Relaxed point defects in Al2Si2Te7 (C2)

Each is one defect in a periodic cell, named by the atoms that it adds and removes. Nearby atoms may have rearranged, and its site needn't be the most stable one. Unless it was free, the lattice is the bulk crystal's, which may come from another functional.

One Si vacancy (Al12Si11Te42), relaxed in r2SCAN:
65
Lattice="-12.5449 0 -0.0244 -16.4972 9.4426 -9.4091 -16.4972 -9.4426 -9.4091" pbc="T T T"
Te -41.535 -0.968 -17.821
Al -36.877 -0.134 -17.233
Te -32.751 -1.636 -16.713
Te -30.219 0.939 -16.105
Te -38.889 1.086 -16.142
Te -36.433 -1.898 -15.404
Te -27.276 -0.991 -14.469
Te -34.068 -4.782 -14.053
Te -34.06 1.619 -14.114
Te -25.641 -4.656 -12.854
Te -31.828 -1.601 -12.774
Te -31.818 4.686 -12.736
Te -25.366 1.74 -12.636
Si -27.629 -6.038 -12.282
Si -27.32 0.26 -12.251
Si -33.767 -3.072 -12.192
Si -33.762 3.239 -12.168
Si -27.576 6.406 -12.185
Te -29.4 1.564 -11.673
Te -29.548 -4.665 -11.468
Te -23.132 -1.621 -11.47
Te -23.062 4.774 -11.467
Al -25.089 -3.189 -10.798
Al -31.295 -0.019 -10.799
Al -18.852 -6.339 -10.713
Al -25.035 3.292 -10.653
Al -18.891 6.268 -10.703
Te -27.359 -7.79 -10.441
Te -27.147 -1.498 -10.329
Te -20.913 -4.711 -10.168
Te -20.892 1.53 -10.205
Te -27.197 4.792 -10.18
Te -20.978 7.874 -10.063
Te -24.63 -4.801 -8.667
Te -18.32 4.599 -8.661
Te -18.369 -7.916 -8.56
Te -18.278 -1.563 -8.583
Te -24.601 1.635 -8.612
Al -26.76 -6.446 -8.228
Al -26.691 -0.011 -8.123
Al -20.452 3.103 -8.064
Al -14.22 6.427 -8.08
Al -20.38 -3.171 -8.033
Te -22.36 -1.615 -7.373
Te -22.363 4.753 -7.409
Te -16.006 -4.819 -7.288
Te -16.073 1.566 -7.339
Si -24.276 -3.079 -6.724
Si -11.76 3.358 -6.69
Si -17.971 -6.226 -6.637
Si -17.994 0.132 -6.62
Si -17.983 6.184 -6.639
Te -19.949 -4.808 -6.072
Te -13.691 -1.639 -6.137
Te -19.985 1.526 -6.057
Te -13.658 4.853 -6.099
Te -11.485 1.762 -4.76
Te -11.37 -4.657 -4.733
Te -17.701 -1.461 -4.641
Te -9.068 -1.665 -3.345
Te -15.355 1.467 -3.276
Si -4.805 0.109 -2.631
Te -12.998 -1.597 -2.085
Te -6.687 1.598 -1.913
Al -8.753 0.073 -1.463
